Relaxed surfaces of RhIr7 (Fm-3m)

Miller indices refer to the conventional cell with roughly a = 7.7 Å. A slab's termination, or an adsorbate's site, needn't be the most stable one. Unless it was free, the lattice is the bulk crystal's, which may come from another functional.

A (111) slab (14 Ir and 2 Rh atoms), relaxed in RPBE with the first 8 atoms held:
16
Lattice="5.4899 0 0 -2.7449 4.7544 0 0 0 21.0637" pbc="T T F"
Ir 1.375 0.794 5.962
Ir 4.114 0.794 5.962
Ir 0 3.17 5.977
Ir 2.745 3.166 5.962
Rh 0 0 8.161
Ir 2.745 0 8.161
Ir -1.372 2.377 8.161
Ir 1.372 2.377 8.161
Ir 0 1.585 10.372
Ir 2.745 1.585 10.373
Ir -1.372 3.962 10.372
Ir 1.372 3.962 10.372
Ir 1.372 0.792 12.568
Ir 4.118 0.792 12.568
Rh 0 3.17 12.586
Ir 2.745 3.17 12.568

A (111) slab with H added as an adsorbate (1 H, 42 Ir and 6 Rh atoms), relaxed in RPBE with the first 24 atoms held:
49
Lattice="0 9.5088 0 -8.2348 4.7544 0 0 0 21.0637" pbc="T T F"
Ir -1.375 0.794 5.962
Ir -5.49 3.17 5.977
Ir -2.745 3.166 5.962
Ir 0 3.17 5.977
Ir -6.859 5.549 5.962
Ir -4.12 5.549 5.962
Ir -1.369 5.549 5.962
Ir -5.49 7.921 5.962
Ir -2.745 7.924 5.977
Ir 0 7.921 5.962
Ir -6.865 10.303 5.962
Ir -4.114 10.303 5.962
Rh 0 0 8.161
Ir -4.117 2.377 8.161
Ir -1.372 2.377 8.161
Ir -5.49 4.754 8.161
Rh -2.745 4.754 8.161
Ir 0 4.754 8.161
Ir -6.862 7.132 8.161
Ir -4.117 7.132 8.161
Ir -1.372 7.132 8.161
Rh -5.49 9.509 8.161
Ir -2.745 9.509 8.161
Ir -6.862 11.886 8.161
Ir -4.12 3.959 10.367
Ir -1.369 3.964 10.366
Ir -8.234 6.343 10.367
Ir -5.491 6.345 10.371
Ir -2.739 6.337 10.367
Ir -6.863 8.724 10.375
Ir -4.121 8.718 10.365
Ir -1.368 8.713 10.367
Ir -8.228 11.089 10.379
Ir -5.497 11.09 10.375
Ir -2.75 11.092 10.371
Ir -6.862 13.466 10.366
Ir -1.374 0.792 12.564
Rh -5.486 3.179 12.583
Ir -2.745 3.168 12.567
Rh -0.006 3.161 12.583
Ir -6.862 5.547 12.567
Ir -4.118 5.548 12.564
Ir -1.387 5.544 12.564
Ir -5.482 7.913 12.564
Rh -2.744 7.923 12.585
Ir -0.005 7.938 12.564
Ir -6.862 10.301 12.647
Ir -4.104 10.3 12.564
H -6.864 10.302 14.245

A (111) slab with H added as an adsorbate (1 H, 42 Ir and 6 Rh atoms), relaxed in RPBE with the first 24 atoms held:
49
Lattice="0 9.5088 0 -8.2348 4.7544 0 0 0 21.0637" pbc="T T F"
Ir -1.375 0.794 5.962
Ir -5.49 3.17 5.977
Ir -2.745 3.166 5.962
Ir 0 3.17 5.977
Ir -6.859 5.549 5.962
Ir -4.12 5.549 5.962
Ir -1.369 5.549 5.962
Ir -5.49 7.921 5.962
Ir -2.745 7.924 5.977
Ir 0 7.921 5.962
Ir -6.865 10.303 5.962
Ir -4.114 10.303 5.962
Rh 0 0 8.161
Ir -4.117 2.377 8.161
Ir -1.372 2.377 8.161
Ir -5.49 4.754 8.161
Rh -2.745 4.754 8.161
Ir 0 4.754 8.161
Ir -6.862 7.132 8.161
Ir -4.117 7.132 8.161
Ir -1.372 7.132 8.161
Rh -5.49 9.509 8.161
Ir -2.745 9.509 8.161
Ir -6.862 11.886 8.161
Ir -2.74 1.582 10.366
Ir 0 1.58 10.37
Ir -6.866 3.964 10.37
Ir -4.119 3.961 10.362
Ir -1.37 3.961 10.362
Ir -5.495 6.336 10.366
Ir -2.745 6.341 10.362
Ir 0 6.345 10.366
Ir -6.864 8.716 10.362
Ir -4.116 8.715 10.362
Ir -1.369 8.719 10.37
Ir -5.489 11.096 10.362
Ir -1.411 0.815 12.592
Rh -5.475 3.161 12.584
Ir -2.739 3.176 12.56
Rh 0 3.186 12.584
Ir -4.115 5.539 12.56
Ir -1.381 5.548 12.56
Ir -6.824 5.569 12.592
Ir -5.495 7.93 12.56
Rh -2.759 7.916 12.584
Ir 0 7.879 12.592
Ir -6.854 10.303 12.56
Ir -4.12 10.293 12.56
H 0 0 13.592

A (111) slab with H added as an adsorbate (1 H, 42 Ir and 6 Rh atoms), relaxed in RPBE with the first 24 atoms held:
49
Lattice="0 9.5088 0 -8.2348 4.7544 0 0 0 21.0637" pbc="T T F"
Ir -1.375 0.794 5.962
Ir -5.49 3.17 5.977
Ir -2.745 3.166 5.962
Ir 0 3.17 5.977
Ir -6.859 5.549 5.962
Ir -4.12 5.549 5.962
Ir -1.369 5.549 5.962
Ir -5.49 7.921 5.962
Ir -2.745 7.924 5.977
Ir 0 7.921 5.962
Ir -6.865 10.303 5.962
Ir -4.114 10.303 5.962
Rh 0 0 8.161
Ir -4.117 2.377 8.161
Ir -1.372 2.377 8.161
Ir -5.49 4.754 8.161
Rh -2.745 4.754 8.161
Ir 0 4.754 8.161
Ir -6.862 7.132 8.161
Ir -4.117 7.132 8.161
Ir -1.372 7.132 8.161
Rh -5.49 9.509 8.161
Ir -2.745 9.509 8.161
Ir -6.862 11.886 8.161
Ir -2.745 1.585 10.368
Ir -6.862 3.964 10.363
Ir -4.118 3.967 10.362
Ir -1.372 3.964 10.363
Ir -8.233 6.339 10.363
Ir -5.487 6.341 10.376
Ir -2.746 6.339 10.368
Ir 0 6.339 10.368
Ir -6.858 8.714 10.362
Ir -4.118 8.715 10.368
Ir -1.378 8.713 10.367
Ir -5.488 11.093 10.363
Ir -1.372 0.8 12.563
Ir -2.742 3.172 12.562
Rh -0.003 3.167 12.582
Ir -6.881 5.536 12.565
Ir -4.109 5.513 12.594
Ir -1.351 5.542 12.565
Ir -5.515 7.948 12.594
Rh -2.713 7.943 12.602
Ir -6.859 10.303 12.562
Ir -4.111 10.322 12.565
Ir -8.229 12.675 12.563
Rh -5.494 12.677 12.582
H -4.234 7.065 13.596

A (111) slab with CO added as an adsorbate (1 C, 42 Ir, 1 O and 6 Rh atoms), relaxed in RPBE with the first 24 atoms held:
50
Lattice="0 9.5088 0 -8.2348 4.7544 0 0 0 21.0637" pbc="T T F"
Ir -1.375 0.794 5.962
Ir -5.49 3.17 5.977
Ir -2.745 3.166 5.962
Ir 0 3.17 5.977
Ir -6.859 5.549 5.962
Ir -4.12 5.549 5.962
Ir -1.369 5.549 5.962
Ir -5.49 7.921 5.962
Ir -2.745 7.924 5.977
Ir 0 7.921 5.962
Ir -6.865 10.303 5.962
Ir -4.114 10.303 5.962
Rh 0 0 8.161
Ir -4.117 2.377 8.161
Ir -1.372 2.377 8.161
Ir -5.49 4.754 8.161
Rh -2.745 4.754 8.161
Ir 0 4.754 8.161
Ir -6.862 7.132 8.161
Ir -4.117 7.132 8.161
Ir -1.372 7.132 8.161
Rh -5.49 9.509 8.161
Ir -2.745 9.509 8.161
Ir -6.862 11.886 8.161
Ir -2.749 1.59 10.365
Ir -6.858 3.964 10.362
Ir -4.117 3.977 10.379
Ir -1.376 3.964 10.361
Ir -8.229 6.339 10.362
Ir -5.477 6.332 10.384
Ir -2.758 6.331 10.379
Ir -0.006 6.34 10.365
Ir -6.859 8.711 10.362
Ir -4.117 8.712 10.362
Ir -1.374 8.712 10.362
Ir -5.487 11.097 10.362
Ir -1.375 0.795 12.558
Ir -2.728 3.147 12.558
Rh 0 3.17 12.581
Ir -6.895 5.542 12.559
Ir -1.345 5.543 12.558
Rh -2.736 7.947 12.578
Ir -0.002 7.924 12.563
Ir -5.502 7.954 12.559
Ir -6.866 10.302 12.558
Ir -4.118 10.303 12.563
Rh -5.506 12.659 12.578
Ir -4.122 5.55 12.801
C -4.116 5.545 14.649
O -4.11 5.542 15.812

A (111) slab with CO added as an adsorbate (1 C, 42 Ir, 1 O and 6 Rh atoms), relaxed in RPBE with the first 24 atoms held:
50
Lattice="0 9.5088 0 -8.2348 4.7544 0 0 0 21.0637" pbc="T T F"
Ir -1.372 0.792 5.972
Rh -5.49 3.17 5.952
Ir -2.745 3.17 5.972
Rh 0 3.17 5.952
Ir -6.863 5.547 5.972
Ir -4.117 5.547 5.972
Ir -1.373 5.547 5.972
Ir -5.49 7.924 5.972
Rh -2.745 7.924 5.952
Ir 0 7.924 5.972
Ir -6.862 10.301 5.972
Ir -4.118 10.301 5.972
Ir -2.745 1.585 8.161
Ir 0 1.585 8.161
Ir -6.862 3.962 8.161
Ir -4.117 3.962 8.161
Ir -1.372 3.962 8.161
Ir -5.49 6.339 8.161
Ir -2.745 6.339 8.161
Ir 0 6.339 8.161
Ir -6.862 8.716 8.161
Ir -4.117 8.716 8.161
Ir -1.372 8.716 8.161
Ir -5.49 11.094 8.161
Rh -0.016 0.009 10.379
Ir -4.115 2.376 10.363
Ir -1.376 2.363 10.386
Ir -0.005 4.749 10.366
Ir -5.497 4.753 10.363
Rh -2.742 4.752 10.354
Ir -6.868 7.131 10.366
Ir -4.115 7.138 10.366
Ir -1.375 7.137 10.366
Rh -5.487 9.508 10.354
Ir -2.735 9.519 10.386
Ir -6.865 11.893 10.363
Ir -5.489 3.169 12.559
Ir -2.765 3.184 12.567
Ir -4.118 5.547 12.571
Ir -1.368 5.544 12.573
Ir -6.831 5.553 12.568
Ir -8.218 7.943 12.558
Ir -5.485 7.921 12.573
Ir -2.753 7.9 12.558
Ir -6.863 10.301 12.571
Ir -4.14 10.311 12.567
Ir -8.225 12.648 12.568
Ir -1.363 0.787 12.852
C -1.347 0.778 14.695
O -1.344 0.777 15.857
